Relaxed structures: F-43m ZnS(110) on P2/c GdTaO4(010)

4 cells of ZnS(110) on 3 of GdTaO4(010), with [1-10] along [10-1]; the film is strained by +3.5% and −3.3% in the plane and +0.5% along its normal. The learned potential PET-MAD placed the film on the substrate, for up to three pairs of terminations. DFT then relaxed up to 6 Å on each side of the interface, with the rest of the substrate held and the rest of the film rigid, and the same atoms of each slab alone.

The interface (24 Gd, 96 O, 40 S, 24 Ta and 40 Zn atoms), relaxed in r2SCAN+rVV10:
224
Lattice="5.7599 5.2896 0 -9.663 5.2896 0 0 0 53.76" pbc="T T F"
O -1.125 2.881 6.886
O -8.229 5.063 6.885
O -3.088 5.063 6.885
O 2.053 5.063 6.885
O -5.646 8.17 6.886
O -0.506 8.17 6.886
Gd 0.153 1.325 7.841
Gd -4.369 6.614 7.841
Gd 0.772 6.614 7.841
Ta -7.25 3.969 7.991
Ta -2.109 3.969 7.991
Ta 3.032 3.969 7.991
O -3.481 2.725 8.729
O 1.66 2.725 8.729
O -5.875 5.21 8.732
O -0.734 5.21 8.732
O 4.407 5.21 8.732
O -2.862 8.015 8.729
O -1.086 2.581 9.537
O -8.27 5.353 9.537
O -3.129 5.353 9.537
O 2.012 5.353 9.537
O -5.608 7.87 9.537
O -0.467 7.87 9.537
Ta -2.416 1.322 10.225
Ta -6.938 6.612 10.225
Ta -1.797 6.612 10.225
Gd -4.677 3.968 10.576
Gd 0.464 3.968 10.576
Gd -4.058 9.258 10.576
O -3.6 2.136 11.407
O 1.541 2.136 11.407
O -5.756 5.798 11.408
O -0.615 5.798 11.408
O 4.526 5.798 11.408
O -2.981 7.426 11.407
O -0.925 3.185 12.3
O -8.429 4.75 12.3
O -3.288 4.75 12.3
O 1.853 4.75 12.3
O -5.447 8.474 12.3
O -0.306 8.474 12.3
Gd 0.155 1.322 13.126
Gd -4.367 6.612 13.126
Gd 0.774 6.612 13.126
Ta -7.247 3.967 13.52
Ta -2.106 3.967 13.52
Ta 3.035 3.967 13.52
O -3.44 2.689 14.237
O 1.701 2.689 14.237
O -5.913 5.245 14.237
O -0.772 5.245 14.237
O 4.369 5.245 14.237
O -2.821 7.979 14.237
O -1.082 2.6 14.911
O -8.272 5.334 14.911
O -3.131 5.334 14.911
O 2.01 5.334 14.911
O -5.604 7.89 14.911
O -0.463 7.89 14.911
Ta -2.416 1.322 15.629
Ta -6.938 6.612 15.629
Ta -1.797 6.612 15.629
Gd -4.677 3.967 16.022
Gd 0.464 3.967 16.022
Gd -4.058 9.257 16.022
O -3.597 2.105 16.848
O 1.544 2.105 16.848
O -5.756 5.829 16.848
O -0.615 5.829 16.848
O 4.526 5.829 16.848
O -2.978 7.394 16.848
O -0.925 3.185 17.762
O -8.429 4.75 17.762
O -3.288 4.75 17.762
O 1.853 4.75 17.762
O -5.447 8.474 17.762
O -0.306 8.474 17.762
Gd 0.155 1.322 18.588
Gd -4.367 6.612 18.588
Gd 0.774 6.612 18.588
Ta -7.247 3.967 18.981
Ta -2.106 3.967 18.981
Ta 3.035 3.967 18.981
O -3.44 2.689 19.699
O 1.701 2.689 19.699
O -5.913 5.245 19.699
O -0.772 5.245 19.699
O 4.369 5.245 19.699
O -2.821 7.979 19.699
O -1.082 2.6 20.373
O -8.272 5.334 20.373
O -3.131 5.334 20.373
O 2.01 5.334 20.373
O -5.604 7.89 20.373
O -0.463 7.89 20.373
Ta -2.416 1.322 21.09
Ta -6.938 6.612 21.09
Ta -1.797 6.612 21.09
Gd -4.677 3.967 21.484
Gd 0.464 3.967 21.484
Gd -4.058 9.257 21.484
O -3.597 2.105 22.31
O 1.544 2.105 22.31
O -5.756 5.829 22.31
O -0.615 5.829 22.31
O 4.526 5.829 22.31
O -2.978 7.394 22.31
O -8.395 4.768 23.217
O 1.848 4.782 23.212
O -5.469 8.45 23.209
O -0.301 8.441 23.23
O -0.94 3.192 23.262
O -3.278 4.75 23.27
Gd 0.154 1.336 24.042
Gd -4.357 6.598 24.066
Gd 0.771 6.614 24.094
Ta -7.228 3.961 24.423
Ta 3.013 3.968 24.397
Ta -2.107 3.97 24.491
O 1.704 2.703 25.107
O -5.892 5.201 25.146
O 4.333 5.262 25.057
O -2.781 7.967 25.089
O -3.434 2.692 25.188
O -0.802 5.272 25.171
O -8.319 5.372 25.832
O -5.553 7.863 25.833
O -1.03 2.583 25.915
O 1.975 5.338 25.907
O -3.169 5.34 25.97
O -0.416 7.858 25.953
Ta -6.944 6.626 26.535
Ta 3.368 6.588 26.594
Ta -1.776 6.588 26.661
Gd -4.068 9.277 26.738
Gd -4.68 3.948 27.042
Gd 0.504 3.933 27.019
O 1.834 2.332 27.743
O 4.388 5.539 27.677
O -2.841 7.735 27.717
O -6.035 5.605 27.788
O -0.834 5.572 27.849
O -3.336 2.313 27.865
S -0.594 2.373 29.589
S 2.182 4.851 29.559
S -0.64 8.487 29.631
S -3.648 5.628 29.668
Zn -2.833 1.763 29.79
Zn -5.928 5.447 29.843
Zn -2.837 7.784 29.794
Zn 0.079 4.415 30.231
S -4.052 9.292 31.239
Zn 0.355 1.08 31.29
Zn 3.259 3.719 31.299
S -6.994 6.72 31.399
S -3.564 2.696 31.748
Zn -3.052 4.937 31.744
Zn -0.07 7.729 31.708
S -0.81 5.526 31.903
S -0.383 1.996 33.389
S 2.503 4.635 33.385
Zn -6.217 5.758 33.412
Zn -3.34 8.407 33.365
S -3.928 6.124 33.511
S -1.038 8.784 33.507
Zn -2.673 1.607 33.554
Zn 0.205 4.267 33.559
Zn 0.378 1.057 35.373
S -3.597 2.745 35.372
Zn 3.258 3.702 35.373
Zn -3.014 5.024 35.373
S -0.717 5.39 35.372
S -6.988 6.712 35.372
Zn -0.134 7.669 35.373
S -4.108 9.357 35.372
Zn -2.758 1.718 37.282
S -0.461 2.084 37.281
Zn 0.122 4.363 37.282
S 2.419 4.729 37.281
Zn -6.149 5.685 37.282
S -3.852 6.051 37.281
Zn -3.269 8.33 37.282
S -0.972 8.696 37.281
Zn 0.378 1.057 39.191
S -3.597 2.745 39.189
Zn 3.258 3.702 39.191
Zn -3.014 5.024 39.191
S -0.717 5.39 39.189
S -6.988 6.712 39.189
Zn -0.134 7.669 39.191
S -4.108 9.357 39.189
Zn -2.758 1.718 41.099
S -0.461 2.084 41.098
Zn 0.122 4.363 41.099
S 2.419 4.729 41.098
Zn -6.149 5.685 41.099
S -3.852 6.051 41.098
Zn -3.269 8.33 41.099
S -0.972 8.696 41.098
Zn 0.382 1.049 42.985
S -3.585 2.734 43.028
Zn 3.262 3.694 42.985
Zn -3.009 5.016 42.985
S -0.705 5.378 43.028
S -6.977 6.701 43.028
Zn -0.129 7.661 42.985
S -4.097 9.346 43.028
S -0.457 2.087 44.901
S 2.423 4.732 44.901
S -3.849 6.054 44.901
S -0.969 8.699 44.901
Zn -2.756 1.727 44.993
Zn 0.123 4.372 44.993
Zn -6.148 5.694 44.993
Zn -3.268 8.339 44.993
Zn 0.614 0.76 46.41
Zn 3.494 3.405 46.41
Zn -2.778 4.727 46.41
Zn 0.102 7.372 46.41
S -3.541 2.667 46.949
S -0.661 5.312 46.949
S -6.932 6.634 46.949
S -4.052 9.279 46.949

The strained slab of F-43m ZnS(110) alone (40 S and 40 Zn atoms), relaxed in r2SCAN+rVV10:
80
Lattice="5.7599 5.2896 0 -9.663 5.2896 0 0 0 30.72" pbc="T T F"
S -0.395 2.012 6.645
S 2.485 4.657 6.646
S -3.786 5.98 6.646
S -0.907 8.624 6.646
Zn -2.51 1.426 7.184
Zn 0.369 4.071 7.184
Zn -5.903 5.394 7.185
Zn -3.024 8.04 7.183
Zn 0.389 1.07 8.603
Zn 3.269 3.716 8.603
Zn -3.003 5.038 8.604
Zn -0.123 7.683 8.604
S -3.583 2.752 8.697
S -0.704 5.397 8.697
S -6.975 6.721 8.697
S -4.095 9.364 8.696
Zn -2.742 1.713 10.611
S -0.439 2.077 10.571
Zn 0.137 4.358 10.611
S 2.44 4.721 10.571
Zn -6.134 5.68 10.611
S -3.831 6.044 10.573
Zn -3.255 8.325 10.611
S -0.951 8.688 10.572
Zn 0.388 1.064 12.499
S -3.587 2.752 12.498
Zn 3.267 3.708 12.499
Zn -3.004 5.031 12.499
S -0.707 5.396 12.498
S -6.979 6.719 12.498
Zn -0.124 7.675 12.499
S -4.099 9.364 12.498
Zn -2.748 1.725 14.408
S -0.451 2.091 14.407
Zn 0.132 4.37 14.408
S 2.429 4.735 14.407
Zn -6.14 5.692 14.408
S -3.843 6.058 14.407
Zn -3.26 8.337 14.408
S -0.963 8.703 14.407
Zn 0.388 1.064 16.317
S -3.587 2.752 16.315
Zn 3.267 3.708 16.317
Zn -3.004 5.031 16.317
S -0.707 5.396 16.315
S -6.979 6.719 16.315
Zn -0.124 7.675 16.317
S -4.099 9.364 16.315
Zn -2.748 1.725 18.225
S -0.451 2.091 18.224
Zn 0.132 4.37 18.225
S 2.429 4.735 18.224
Zn -6.14 5.692 18.225
S -3.843 6.058 18.224
Zn -3.26 8.337 18.225
S -0.963 8.703 18.224
Zn 0.392 1.056 20.111
Zn 3.272 3.7 20.111
Zn -3 5.023 20.111
Zn -0.12 7.668 20.111
S -3.576 2.74 20.154
S -0.696 5.385 20.154
S -6.967 6.708 20.154
S -4.087 9.352 20.154
S -0.448 2.094 22.027
S 2.432 4.739 22.027
S -3.839 6.061 22.027
S -0.959 8.706 22.027
Zn -2.747 1.734 22.119
Zn 0.133 4.378 22.119
Zn -6.139 5.701 22.119
Zn -3.259 8.346 22.119
Zn 0.623 0.766 23.536
Zn 3.503 3.411 23.536
Zn -2.768 4.734 23.536
Zn 0.112 7.378 23.536
S -3.531 2.674 24.075
S -0.651 5.319 24.075
S -6.923 6.641 24.075
S -4.043 9.286 24.075
